Relaxed structures from a DFT study of interstitial Li at the antiphase boundary on (110) in InP (F-43m)

They can include metastable forms and reference structures, such as a clean host or a free molecule. Learned potentials proposed many of the starting structures, and made any amorphous part.

A guest at one site (In96LiP96, charge +1), relaxed in r2SCAN:
193
Lattice="0 11.8138 0 -12.5304 0 0 0 0 33.4291" pbc="T T T"
P -8.355 4.746 0.994
P -4.178 4.745 0.987
P 0 4.746 0.994
P -8.353 10.651 0.989
P -4.178 10.653 0.992
P -0.002 10.651 0.989
In -10.443 3.273 1.06
In -6.266 3.273 1.06
In -2.089 3.273 1.06
In -10.443 9.179 1.062
In -6.265 9.178 1.061
In -2.09 9.178 1.061
In -8.347 0.321 3.053
In -4.178 0.322 3.059
In -0.009 0.321 3.053
In -12.529 6.226 3.064
In -8.357 6.226 3.064
In -4.178 6.226 3.054
P -10.443 1.782 3.158
P -6.265 1.796 3.163
P -2.09 1.796 3.164
P -10.443 7.702 3.165
P -6.267 7.696 3.161
P -2.089 7.696 3.161
P -4.177 4.756 5.136
P -8.349 10.651 5.13
P -4.178 10.664 5.142
P -0.008 10.651 5.131
In -10.443 3.292 5.22
In -6.266 3.297 5.242
In -2.088 3.297 5.242
P -12.527 4.759 5.154
P -8.359 4.759 5.154
In -6.256 9.185 5.245
In -2.101 9.185 5.245
In -10.444 9.192 5.25
In -8.284 0.171 7.279
In -4.177 0.176 7.314
In -0.07 0.171 7.28
P -6.248 1.734 7.348
P -2.107 1.734 7.348
In -12.517 6.083 7.334
In -8.369 6.082 7.334
In -4.178 6.066 7.317
P -6.266 7.606 7.337
P -2.091 7.607 7.337
P -10.443 1.699 7.359
P -10.443 7.646 7.358
Li -10.442 11.754 9.209
P -6.265 2.695 9.348
P -2.093 2.695 9.348
P -10.442 8.649 9.342
P -6.217 8.557 9.341
P -2.138 8.558 9.341
P -10.445 2.675 9.372
In -8.353 4.229 9.369
In -4.179 4.237 9.368
In -0.006 4.229 9.369
In -8.241 10.088 9.354
In -0.114 10.087 9.354
In -4.178 10.161 9.362
In -6.268 1.126 11.438
In -2.088 1.127 11.438
In -10.443 7.053 11.441
P -12.521 5.565 11.544
P -8.365 5.565 11.544
In -6.264 7.012 11.463
In -2.091 7.012 11.463
P -12.506 11.481 11.524
P -8.382 11.482 11.523
P -4.178 11.469 11.549
In -10.444 1.215 11.637
P -4.177 5.55 11.554
P -6.27 2.616 13.53
P -2.087 2.616 13.53
P -10.444 8.531 13.533
P -6.27 8.534 13.527
P -2.087 8.534 13.528
P -10.443 2.694 13.646
In -8.322 4.132 13.649
In -4.178 4.086 13.638
In -0.034 4.132 13.649
In -12.528 10.006 13.623
In -8.36 10.007 13.622
In -4.178 10.004 13.634
In -6.266 1.147 15.639
In -2.09 1.147 15.639
In -10.443 7.06 15.641
In -6.261 7.066 15.641
In -2.095 7.066 15.641
In -10.443 1.133 15.692
P -8.349 5.595 15.722
P -4.178 5.581 15.7
P -0.007 5.595 15.722
P -8.352 11.482 15.699
P -4.178 11.486 15.703
P -0.004 11.482 15.7
P -10.443 2.634 17.747
P -6.265 2.627 17.72
P -2.091 2.627 17.72
P -10.443 8.536 17.723
P -6.262 8.538 17.724
P -2.094 8.538 17.724
In -8.35 4.102 17.81
In -4.178 4.104 17.8
In -0.006 4.102 17.81
In -8.353 10.005 17.802
In -4.178 10.015 17.806
In -0.003 10.005 17.802
In -10.443 1.14 19.818
In -6.267 1.144 19.801
In -2.089 1.144 19.802
In -10.443 7.049 19.802
In -6.265 7.05 19.802
In -2.091 7.05 19.802
P -8.354 5.578 19.898
P -4.178 5.575 19.892
P -0.002 5.578 19.898
P -8.354 11.483 19.892
P -4.178 11.487 19.896
P -0.002 11.483 19.892
P -10.443 2.616 21.882
P -6.267 2.615 21.872
P -2.089 2.615 21.872
P -10.443 8.522 21.872
P -6.265 8.521 21.873
P -2.09 8.521 21.873
In -8.354 4.079 21.993
In -4.178 4.078 21.989
In -0.001 4.079 21.993
In -8.353 9.985 21.989
In -4.178 9.986 21.99
In -0.001 9.985 21.989
In -10.443 1.283 24.059
In -6.266 1.285 24.052
In -2.089 1.285 24.052
P -8.354 5.657 24.073
P -4.178 5.656 24.07
P -0.001 5.657 24.073
In -10.443 7.192 24.052
In -6.265 7.192 24.052
In -2.09 7.192 24.052
P -8.354 11.562 24.071
P -4.178 11.563 24.071
P -0.001 11.562 24.071
In -10.443 3.14 26.086
In -6.266 3.139 26.081
In -2.089 3.139 26.081
P -8.354 4.675 26.062
P -4.177 4.674 26.059
P -0.001 4.675 26.062
In -10.443 9.046 26.082
In -6.265 9.046 26.082
In -2.09 9.046 26.082
P -8.354 10.581 26.06
P -4.177 10.582 26.061
P -0.001 10.581 26.06
In -8.354 0.345 28.143
In -4.177 0.345 28.143
In -0.001 0.345 28.142
In -8.354 6.252 28.144
In -4.177 6.252 28.142
In -0.001 6.252 28.144
P -10.443 1.808 28.262
P -6.266 1.809 28.259
P -2.089 1.809 28.259
P -10.443 7.716 28.26
P -6.266 7.715 28.259
P -2.089 7.715 28.259
P -8.354 4.753 30.238
P -4.177 4.752 30.234
P -0.001 4.753 30.238
P -8.354 10.659 30.236
P -4.177 10.659 30.237
P -0.001 10.659 30.236
In -10.443 3.281 30.333
In -6.266 3.28 30.331
In -2.089 3.28 30.331
In -10.443 9.187 30.331
In -6.266 9.187 30.331
In -2.089 9.187 30.331
In -8.354 0.321 32.325
In -4.177 0.321 32.327
In -0.001 0.321 32.325
In -8.354 6.228 32.329
In -4.177 6.228 32.324
In -0.001 6.228 32.328
P -10.443 1.793 32.409
P -6.266 1.794 32.408
P -2.089 1.794 32.408
P -10.443 7.701 32.409
P -6.266 7.7 32.408
P -2.089 7.701 32.408

A guest at one site (In96LiP96, charge +1), relaxed in r2SCAN:
193
Lattice="0 11.8138 0 -12.5304 0 0 0 0 33.4291" pbc="T T T"
P -8.354 4.753 1.007
P -4.177 4.753 1.007
P 0 4.752 1.006
P -8.354 10.659 1.007
P -4.177 10.659 1.007
P 0 10.66 1.006
In -10.442 3.28 1.09
In -6.266 3.279 1.088
In -2.089 3.28 1.09
In -10.443 9.187 1.087
In -6.266 9.187 1.091
In -2.089 9.187 1.087
In -8.354 0.332 3.084
In -4.177 0.332 3.084
In 0 0.332 3.084
In -8.354 6.239 3.084
In -4.177 6.239 3.084
In 0 6.239 3.083
P -10.442 1.804 3.179
P -6.266 1.804 3.179
P -2.089 1.804 3.179
P -10.442 7.711 3.177
P -6.266 7.71 3.181
P -2.089 7.711 3.177
P -8.354 4.767 5.156
P -4.177 4.767 5.156
P 0 4.767 5.153
P -8.354 10.674 5.156
P -4.177 10.674 5.156
P 0 10.674 5.155
In -10.442 3.303 5.273
In -6.266 3.304 5.272
In -2.089 3.303 5.273
In -10.442 9.21 5.271
In -6.266 9.21 5.273
In -2.089 9.21 5.271
In -8.353 0.191 7.333
In -4.178 0.191 7.333
In 0 0.191 7.333
In -8.354 6.098 7.334
In -4.177 6.098 7.334
In 0 6.098 7.33
P -10.442 1.725 7.355
P -6.266 1.726 7.354
P -2.089 1.725 7.355
P -10.442 7.633 7.353
P -6.266 7.633 7.356
P -2.089 7.633 7.353
P -10.442 2.707 9.344
P -6.266 2.708 9.343
P -2.089 2.707 9.344
P -10.442 8.616 9.342
P -6.266 8.614 9.345
P -2.089 8.616 9.342
In -8.354 4.243 9.363
In -4.177 4.243 9.363
In 0 4.242 9.356
In -8.353 10.15 9.363
In -4.178 10.15 9.363
In 0 10.151 9.363
In -10.442 1.129 11.426
In -6.266 1.131 11.424
In -2.09 1.129 11.426
In -10.442 7.038 11.422
In -6.266 7.036 11.426
In -2.089 7.038 11.422
P -8.355 5.573 11.542
P -4.177 5.573 11.542
P 0 5.574 11.533
P -8.353 11.48 11.542
P -4.178 11.48 11.542
P 0 11.48 11.542
P -10.442 2.627 13.523
P -6.266 2.631 13.518
P -2.09 2.627 13.523
P -10.441 8.537 13.517
P -6.266 8.534 13.522
P -2.09 8.537 13.517
In -8.354 4.102 13.613
In -4.177 4.102 13.613
In 0 4.098 13.597
In -8.352 10.008 13.613
In -4.179 10.008 13.613
In 0 10.008 13.612
In -10.441 1.15 15.612
In -2.091 1.15 15.612
In -6.266 1.159 15.608
In -10.437 7.06 15.604
In -6.266 7.062 15.614
In -2.094 7.06 15.604
P -8.353 5.585 15.695
P -4.179 5.585 15.695
P -0.001 5.592 15.668
P -8.35 11.496 15.69
P -4.182 11.496 15.69
P -0.001 11.494 15.692
P -10.44 2.626 17.715
P -6.266 2.63 17.711
P -2.092 2.626 17.715
In -0.001 4.091 17.723
P -6.266 8.539 17.714
P -10.436 8.553 17.693
P -2.095 8.553 17.693
In -8.354 4.105 17.776
In -4.177 4.105 17.776
In -8.348 10.024 17.774
In -4.183 10.024 17.774
In -0.001 10.018 17.774
In -6.266 1.148 19.781
In -10.447 1.151 19.792
In -2.084 1.151 19.792
P -0.001 5.652 19.769
In -6.266 7.044 19.777
In -10.41 7.09 19.765
In -2.122 7.09 19.765
P -8.357 5.575 19.884
P -4.174 5.575 19.884
P -8.357 11.493 19.888
P -4.175 11.493 19.888
P -0.001 11.489 19.881
In -0.001 4.174 21.779
P -10.469 2.626 21.891
P -6.266 2.614 21.866
P -2.062 2.626 21.891
P -10.453 8.524 21.871
P -6.266 8.508 21.861
P -2.078 8.524 21.871
In -8.355 4.085 21.977
In -4.176 4.085 21.977
In -8.353 9.97 21.951
In -4.179 9.97 21.951
In -0.001 10.012 21.974
P -0.001 5.634 24.044
In -10.438 7.188 24.046
In -6.266 7.196 24.047
In -2.093 7.188 24.046
In -10.329 1.232 24.06
In -2.203 1.232 24.06
In -6.266 1.305 24.053
P -8.352 5.653 24.067
P -4.18 5.653 24.067
P -8.305 11.516 24.074
P -4.226 11.516 24.074
P -0.001 11.608 24.073
Li -0.001 2.899 24.206
In -10.372 3.129 26.135
In -6.266 3.135 26.1
In -2.159 3.129 26.135
P -8.336 4.693 26.066
P -4.196 4.693 26.066
P -0.001 4.657 26.056
In -10.456 9.041 26.08
In -6.266 9.025 26.098
In -2.075 9.041 26.08
P -8.353 10.566 26.078
P -4.179 10.566 26.078
P -0.001 10.603 26.057
In -8.343 0.33 28.17
In -4.188 0.33 28.17
In -0.001 0.336 28.164
In -0.001 6.25 28.195
In -8.355 6.256 28.173
In -4.177 6.256 28.173
P -10.437 1.795 28.284
P -6.266 1.809 28.273
P -2.095 1.795 28.284
P -10.447 7.717 28.26
P -6.266 7.715 28.279
P -2.084 7.717 28.26
P 0 4.741 30.257
P -8.353 4.755 30.251
P -4.178 4.755 30.251
P -8.355 10.654 30.254
P -4.177 10.654 30.254
P 0 10.661 30.25
In -10.435 3.28 30.362
In -6.266 3.281 30.356
In -2.097 3.28 30.362
In -10.445 9.184 30.351
In -6.266 9.185 30.361
In -2.086 9.184 30.351
In -8.353 0.323 32.354
In -4.178 0.323 32.354
In 0 0.324 32.353
P -10.442 1.796 32.426
P -6.266 1.798 32.423
P -2.09 1.796 32.426
In -8.354 6.232 32.355
In -4.177 6.232 32.355
In 0 6.232 32.356
P -10.443 7.705 32.421
P -6.266 7.704 32.428
P -2.088 7.705 32.421

A guest at one site (In96LiP96, charge +1), relaxed in r2SCAN:
193
Lattice="0 11.8138 0 -12.5304 0 0 0 0 33.4291" pbc="T T T"
P -8.355 4.752 1.005
P -4.178 4.752 1.015
P 0 4.752 1.006
P -8.355 10.658 1.017
P -4.178 10.657 1.009
P -0.001 10.658 1.017
In -10.443 3.28 1.087
In -6.266 3.28 1.098
In -2.09 3.28 1.098
In -10.443 9.184 1.093
In -6.267 9.184 1.096
In -2.089 9.184 1.096
In -8.355 0.331 3.094
In -4.178 0.329 3.089
In 0 0.331 3.094
In -8.355 6.236 3.086
In -4.178 6.238 3.092
In 0 6.236 3.086
P -10.443 1.804 3.176
P -6.266 1.802 3.184
P -2.089 1.802 3.184
P -10.443 7.709 3.181
P -6.267 7.709 3.183
P -2.088 7.709 3.183
P -8.354 4.765 5.157
P -4.177 4.765 5.161
P -0.001 4.765 5.157
P -8.355 10.671 5.161
P -4.177 10.671 5.159
P 0 10.671 5.161
In -10.443 3.302 5.274
In -6.266 3.301 5.279
In -2.089 3.301 5.279
In -10.443 9.207 5.277
In -6.266 9.208 5.278
In -2.089 9.208 5.278
In -8.354 0.188 7.34
In -4.177 0.187 7.338
In 0 0.188 7.34
In -8.354 6.094 7.337
In -4.177 6.095 7.34
In -0.001 6.094 7.337
P -10.443 1.723 7.354
P -6.266 1.723 7.357
P -2.089 1.723 7.358
P -10.443 7.629 7.356
P -6.266 7.63 7.357
P -2.089 7.63 7.357
P -10.442 2.705 9.343
P -6.265 2.705 9.346
P -2.089 2.705 9.346
P -10.442 8.611 9.345
P -6.265 8.612 9.346
P -2.089 8.612 9.346
In -8.354 4.239 9.366
In -4.177 4.24 9.369
In -0.001 4.239 9.366
In -8.354 10.146 9.368
In -4.177 10.147 9.367
In 0 10.146 9.368
In -10.442 1.126 11.424
In -6.265 1.127 11.428
In -2.089 1.127 11.428
In -10.442 7.034 11.427
In -6.265 7.034 11.428
In -2.089 7.034 11.428
P -8.354 5.571 11.542
P -4.177 5.57 11.545
P 0 5.571 11.542
P -8.354 11.477 11.544
P -4.177 11.477 11.544
P 0 11.477 11.544
P -10.442 2.627 13.515
P -6.265 2.626 13.521
P -2.088 2.626 13.521
P -10.442 8.533 13.52
P -6.265 8.533 13.52
P -2.089 8.533 13.52
In -8.353 4.099 13.613
In -4.177 4.098 13.617
In 0 4.099 13.613
In -8.353 10.004 13.616
In -4.177 10.005 13.616
In 0 10.004 13.616
In -10.442 1.149 15.601
In -6.265 1.15 15.61
In -2.088 1.15 15.61
In -10.442 7.056 15.609
In -6.264 7.056 15.61
In -2.089 7.056 15.61
P -8.353 5.584 15.69
P -4.177 5.583 15.695
P -0.001 5.584 15.69
P -8.354 11.491 15.693
P -4.177 11.492 15.691
P 0 11.491 15.693
P -10.442 2.634 17.691
P -6.264 2.63 17.706
P -2.09 2.63 17.706
P -10.442 8.539 17.702
P -6.263 8.541 17.702
P -2.091 8.541 17.702
In -8.35 4.104 17.771
In -4.177 4.106 17.779
In -0.003 4.104 17.771
In -8.352 10.011 17.774
In -4.177 10.016 17.774
In -0.002 10.01 17.774
In -10.442 1.132 19.74
In -6.262 1.149 19.774
In -2.092 1.149 19.774
In -10.442 7.055 19.766
In -6.259 7.062 19.77
In -2.095 7.062 19.77
P -8.348 5.592 19.866
P -4.177 5.583 19.882
P -0.006 5.592 19.866
P -8.351 11.489 19.879
P -4.177 11.487 19.881
P -0.003 11.489 19.879
P -10.442 2.681 21.774
P -10.442 8.526 21.849
P -6.259 2.613 21.862
P -2.095 2.613 21.862
In -8.322 4.106 21.948
In -0.032 4.106 21.948
P -6.266 8.529 21.858
P -2.089 8.529 21.858
In -4.177 4.092 21.971
In -8.355 9.99 21.961
In -4.177 9.995 21.968
In 0.001 9.99 21.961
In -10.443 1.377 23.894
In -6.262 1.29 24.04
In -2.093 1.29 24.04
In -10.442 7.169 23.994
In -6.27 7.201 24.028
In -2.084 7.201 24.028
P -8.349 5.652 24.059
P -4.177 5.668 24.068
P -0.005 5.652 24.059
P -12.518 11.575 24.058
P -8.367 11.576 24.058
P -4.177 11.561 24.068
In -6.259 3.142 26.069
In -2.096 3.142 26.069
In -10.443 3.162 26.059
P -8.35 4.679 26.054
P -4.177 4.688 26.058
P -0.005 4.679 26.054
In -10.443 8.96 26.068
In -6.248 9.027 26.088
In -2.107 9.027 26.088
P -12.524 10.593 26.066
P -8.362 10.593 26.066
P -4.177 10.594 26.066
Li -10.443 0.156 26.322
In -4.178 0.337 28.165
In -8.261 0.351 28.245
In -0.094 0.351 28.245
P -10.443 1.778 28.246
In -8.351 6.244 28.156
In -0.004 6.244 28.156
In -4.178 6.251 28.155
P -6.232 1.848 28.272
P -2.123 1.848 28.272
P -10.443 7.708 28.276
P -6.269 7.718 28.271
P -2.086 7.718 28.271
P -8.355 4.748 30.242
P 0 4.748 30.242
P -4.178 4.773 30.257
P -8.345 10.646 30.282
P -0.011 10.646 30.282
P -4.178 10.662 30.253
In -10.443 3.281 30.354
In -6.256 3.294 30.372
In -2.1 3.294 30.372
In -10.443 9.184 30.352
In -6.253 9.173 30.363
In -2.103 9.173 30.363
In -8.348 0.327 32.374
In -4.178 0.323 32.359
In -0.007 0.327 32.374
P -10.443 1.794 32.416
P -6.263 1.801 32.43
P -2.093 1.801 32.43
In -12.527 6.226 32.35
In -8.359 6.226 32.35
In -4.178 6.233 32.367
P -10.443 7.707 32.422
P -6.269 7.7 32.432
P -2.086 7.7 32.432

A guest at one site (In96LiP96, charge +1), relaxed in r2SCAN:
193
Lattice="0 11.8138 0 -12.5304 0 0 0 0 33.4291" pbc="T T T"
P -8.339 4.776 1.005
P -4.194 4.776 1.005
P -0.001 4.757 0.996
P -8.356 10.68 1.004
P -4.176 10.68 1.004
P -0.001 10.658 1.02
In -10.392 3.286 1.14
In -6.267 3.28 1.094
In -2.142 3.286 1.14
In -10.434 9.195 1.092
In -6.266 9.199 1.08
In -2.098 9.195 1.092
In -8.346 0.331 3.097
In -4.187 0.331 3.097
In -0.001 0.335 3.095
In -8.346 6.248 3.096
In -4.187 6.248 3.096
In -0.001 6.255 3.109
P -10.439 1.801 3.202
P -6.266 1.813 3.187
P -2.094 1.801 3.202
P -10.439 7.716 3.177
P -6.266 7.731 3.178
P -2.094 7.716 3.177
P -8.352 4.773 5.162
P -4.181 4.773 5.162
P -0.001 4.764 5.158
P -8.355 10.673 5.163
P -4.177 10.673 5.163
P -0.001 10.675 5.161
In -10.437 3.308 5.296
In -6.266 3.305 5.29
In -2.096 3.308 5.297
In -10.444 9.209 5.285
In -6.266 9.211 5.289
In -2.089 9.209 5.285
In -8.354 0.186 7.349
In -4.178 0.186 7.349
In -0.001 0.187 7.349
In -0.001 6.093 7.346
P -10.443 1.724 7.364
P -6.266 1.723 7.361
P -2.09 1.723 7.364
In -8.354 6.095 7.351
In -4.179 6.095 7.351
P -10.443 7.63 7.36
P -6.266 7.631 7.363
P -2.089 7.63 7.36
P -10.443 8.61 9.349
P -2.089 8.61 9.35
P -10.443 2.704 9.353
P -6.266 2.703 9.351
P -2.089 2.704 9.353
In -8.354 4.238 9.379
In -4.178 4.238 9.379
In -0.001 4.237 9.377
P -6.266 8.611 9.352
In -8.355 10.145 9.379
In -4.177 10.145 9.379
In -0.001 10.145 9.378
In -10.443 1.126 11.441
In -6.266 1.125 11.44
In -2.089 1.126 11.441
In -10.442 7.033 11.439
In -6.266 7.033 11.44
In -2.089 7.033 11.439
P -0.001 5.569 11.549
P -8.354 5.569 11.551
P -4.177 5.569 11.551
P -8.354 11.476 11.551
P -4.177 11.475 11.551
P -0.001 11.475 11.551
P -10.443 2.624 13.528
P -6.266 2.624 13.528
P -2.089 2.624 13.528
P -10.442 8.53 13.528
P -6.266 8.531 13.528
P -2.089 8.53 13.528
In -8.354 4.096 13.627
In -4.177 4.096 13.627
In 0 4.096 13.626
In -8.354 10.002 13.627
In -4.177 10.002 13.627
In 0 10.002 13.627
In -10.442 1.146 15.622
In -6.265 1.145 15.622
In -2.088 1.146 15.622
In -10.442 7.052 15.622
In -6.265 7.053 15.622
In -2.089 7.052 15.622
P -8.354 5.58 15.7
P -4.177 5.58 15.7
P 0 5.58 15.7
P -8.354 11.487 15.7
P -4.177 11.487 15.7
P 0 11.486 15.7
P -10.442 2.626 17.711
P -6.265 2.626 17.711
P -2.088 2.626 17.711
P -10.442 8.532 17.712
P -6.265 8.533 17.711
P -2.088 8.532 17.712
In -8.354 4.099 17.786
In -4.177 4.099 17.786
In 0 4.099 17.787
In -8.354 10.006 17.786
In -4.177 10.006 17.786
In 0 10.005 17.787
In -10.442 1.142 19.78
In -6.265 1.141 19.782
In -2.088 1.142 19.781
In -10.442 7.048 19.783
In -6.265 7.048 19.781
In -2.088 7.048 19.783
P -8.354 5.577 19.883
P -4.177 5.577 19.883
P 0 5.577 19.885
P -8.354 11.484 19.883
P -4.176 11.484 19.883
P 0 11.484 19.883
P -10.442 2.615 21.858
P -6.265 2.613 21.86
P -2.088 2.615 21.859
P -10.443 8.521 21.861
P -6.265 8.522 21.858
P -2.088 8.521 21.861
In -8.353 4.078 21.967
In -4.178 4.078 21.967
In 0 4.079 21.972
In -8.354 9.985 21.968
In -4.176 9.985 21.968
In 0 9.985 21.969
In -10.442 1.28 24.026
In -6.265 1.28 24.031
In -2.089 1.28 24.026
In -10.442 7.19 24.032
In -6.265 7.191 24.028
In -2.089 7.189 24.032
P -8.353 5.657 24.057
P -4.178 5.657 24.057
P 0 5.655 24.068
P -8.354 11.56 24.06
P -4.176 11.56 24.06
P 0 11.561 24.063
In -10.436 3.141 26.049
In -2.095 3.141 26.049
P -8.351 4.68 26.048
P -4.18 4.68 26.048
P -8.355 10.579 26.05
P -4.176 10.579 26.05
In -6.265 3.139 26.058
P 0 4.669 26.057
In -10.444 9.041 26.065
In -6.265 9.045 26.059
In -2.087 9.041 26.065
P 0 10.581 26.053
In -8.344 0.344 28.121
In -4.187 0.344 28.121
In 0 0.347 28.125
In -8.344 6.264 28.117
In -4.187 6.264 28.117
In 0 6.259 28.123
P -10.438 1.805 28.231
P -6.266 1.82 28.248
P -2.094 1.805 28.231
P -10.441 7.716 28.258
P -6.266 7.738 28.254
P -2.09 7.716 28.258
P -8.333 4.783 30.23
P -4.199 4.783 30.23
P -8.356 10.68 30.233
P -4.176 10.68 30.233
P -0.001 10.655 30.217
In -10.38 3.287 30.271
In -6.266 3.282 30.322
In -2.152 3.287 30.272
P -0.001 4.751 30.265
In -10.433 9.194 30.323
In -6.266 9.201 30.334
In -2.099 9.194 30.323
In -8.338 0.322 32.335
In -4.194 0.322 32.335
In -0.001 0.251 32.334
In -8.348 6.241 32.337
In -4.185 6.241 32.337
In -0.001 6.32 32.341
P -10.456 1.821 32.415
P -6.266 1.822 32.415
P -2.076 1.821 32.415
Li -0.001 3.287 32.376
P -10.424 7.734 32.416
P -6.266 7.723 32.415
P -2.108 7.734 32.416

A guest at one site (In96LiP96, charge +1), relaxed in r2SCAN:
193
Lattice="0 11.8138 0 -12.5304 0 0 0 0 33.4291" pbc="T T T"
P -12.528 4.76 0.998
P -8.355 4.765 1.004
P -4.182 4.76 0.998
P -12.524 10.68 1.002
P -4.185 10.68 1.002
In -10.436 3.287 1.077
In -6.273 3.287 1.077
In -2.089 3.29 1.087
In -10.471 9.163 1.097
In -6.238 9.163 1.098
In -2.089 9.215 1.094
P -8.355 10.61 1.097
In -4.178 0.339 3.09
In 0 0.339 3.09
In -8.355 0.353 3.132
In -8.354 6.24 3.093
In -4.172 6.235 3.09
In -0.006 6.234 3.09
P -10.445 1.817 3.172
P -6.264 1.817 3.172
P -2.089 1.812 3.176
P -10.448 7.705 3.19
P -6.261 7.705 3.19
P -2.089 7.719 3.172
P -8.354 4.768 5.16
P -4.173 4.767 5.161
P -0.005 4.767 5.161
P -8.354 10.671 5.175
P -4.176 10.678 5.157
P -0.002 10.678 5.157
In -10.444 3.307 5.28
In -6.264 3.308 5.28
In -2.089 3.298 5.283
In -10.447 9.211 5.285
In -6.261 9.211 5.284
In -2.089 9.209 5.278
In -4.177 0.186 7.344
In 0.001 0.186 7.344
In -8.353 6.095 7.345
In -4.175 6.094 7.344
In -0.002 6.094 7.344
In -8.353 0.189 7.355
P -10.442 1.724 7.357
P -6.265 1.724 7.356
P -2.088 1.721 7.36
P -10.443 7.63 7.359
P -6.264 7.63 7.359
P -2.088 7.632 7.357
P -10.442 2.704 9.347
P -6.263 2.704 9.347
P -2.087 2.702 9.349
P -10.441 8.609 9.349
P -6.264 8.609 9.349
P -2.087 8.611 9.348
In -8.352 4.238 9.373
In -4.175 4.238 9.373
In 0 4.238 9.373
In -12.529 10.144 9.373
In -8.352 10.143 9.378
In -4.176 10.144 9.373
In -10.441 1.125 11.434
In -6.263 1.125 11.434
In -2.087 1.124 11.435
In -10.441 7.031 11.435
In -6.264 7.03 11.435
In -2.087 7.032 11.435
P -8.352 5.567 11.548
P -4.175 5.567 11.548
P 0.001 5.567 11.548
P -12.529 11.474 11.548
P -8.352 11.476 11.55
P -4.176 11.474 11.548
P -10.441 2.622 13.526
P -6.263 2.622 13.526
P -2.087 2.621 13.525
P -10.44 8.528 13.525
P -6.264 8.528 13.525
P -2.087 8.529 13.526
In -8.352 4.093 13.623
In -4.175 4.094 13.622
In 0.001 4.094 13.622
In -12.529 10.001 13.622
In -8.352 10 13.622
In -4.176 10 13.622
In -10.441 1.144 15.619
In -6.263 1.144 15.619
In -2.087 1.143 15.618
In -10.441 7.049 15.617
In -6.264 7.049 15.617
In -2.087 7.051 15.619
P -8.352 5.576 15.698
P -4.175 5.577 15.698
P 0.001 5.577 15.698
P -12.529 11.484 15.698
P -8.352 11.486 15.695
P -4.175 11.484 15.698
P -10.442 2.623 17.712
P -6.263 2.623 17.712
P -2.087 2.622 17.709
P -10.441 8.53 17.708
P -6.264 8.53 17.708
P -2.087 8.531 17.711
In -8.352 4.096 17.783
In -4.175 4.097 17.783
In 0 4.097 17.782
In -12.529 10.003 17.783
In -8.352 10.003 17.776
In -4.176 10.003 17.783
In -10.443 1.14 19.783
In -6.262 1.141 19.783
In -2.087 1.136 19.777
In -10.442 7.045 19.776
In -6.263 7.045 19.776
In -2.087 7.048 19.781
P -8.353 5.575 19.881
P -4.175 5.574 19.882
P 0 5.574 19.882
P -12.529 11.48 19.883
P -8.353 11.484 19.871
P -4.176 11.48 19.883
P -10.441 2.615 21.864
P -6.264 2.615 21.864
P -2.088 2.607 21.857
P -10.443 8.517 21.856
P -6.262 8.517 21.856
P -2.088 8.516 21.865
In -8.353 9.977 21.942
In -8.353 4.078 21.965
In -4.172 4.074 21.964
In -0.003 4.074 21.964
In -4.174 9.984 21.968
In -0.001 9.984 21.968
In -10.448 1.286 24.035
In -6.26 1.286 24.035
In -2.089 1.289 24.034
In -10.45 7.173 24.017
In -6.257 7.173 24.017
In -2.088 7.192 24.041
P -8.354 11.565 24.021
P -4.171 5.643 24.063
P -0.005 5.643 24.063
P -8.353 5.652 24.062
P -4.177 11.565 24.061
P 0 11.565 24.061
P -8.354 10.506 25.962
In -10.434 3.133 26.082
In -6.276 3.133 26.082
In -2.09 3.143 26.069
P -12.527 4.675 26.06
P -8.355 4.679 26.055
P -4.183 4.675 26.06
In -10.483 9.013 26.055
In -6.225 9.013 26.055
In -2.089 9.067 26.061
P -12.528 10.601 26.059
P -4.18 10.601 26.059
In -8.355 0.239 27.97
In -12.522 0.355 28.15
In -4.188 0.355 28.15
In -8.356 6.246 28.137
In -4.176 6.291 28.106
In -0.004 6.292 28.106
P -2.09 7.751 28.248
P -10.404 1.817 28.293
P -6.307 1.816 28.293
P -2.09 1.819 28.255
P -10.431 7.733 28.266
P -6.28 7.733 28.266
Li -8.355 1.774 30.218
P -8.355 4.728 30.238
P -4.105 4.836 30.237
P -0.075 4.836 30.238
P -8.355 10.728 30.237
P -4.178 10.677 30.24
P -0.002 10.677 30.24
In -2.09 3.263 30.341
In -10.576 3.392 30.344
In -6.134 3.391 30.344
In -10.439 9.218 30.336
In -6.271 9.217 30.336
In -2.09 9.203 30.337
In -12.524 0.334 32.337
In -4.186 0.334 32.337
In -8.355 6.228 32.343
P -10.415 1.813 32.386
P -6.296 1.813 32.386
P -2.09 1.807 32.423
In -4.172 6.273 32.371
In -0.008 6.273 32.371
P -10.432 7.723 32.406
P -6.278 7.723 32.406
P -2.09 7.745 32.427
In -8.355 0.235 32.493
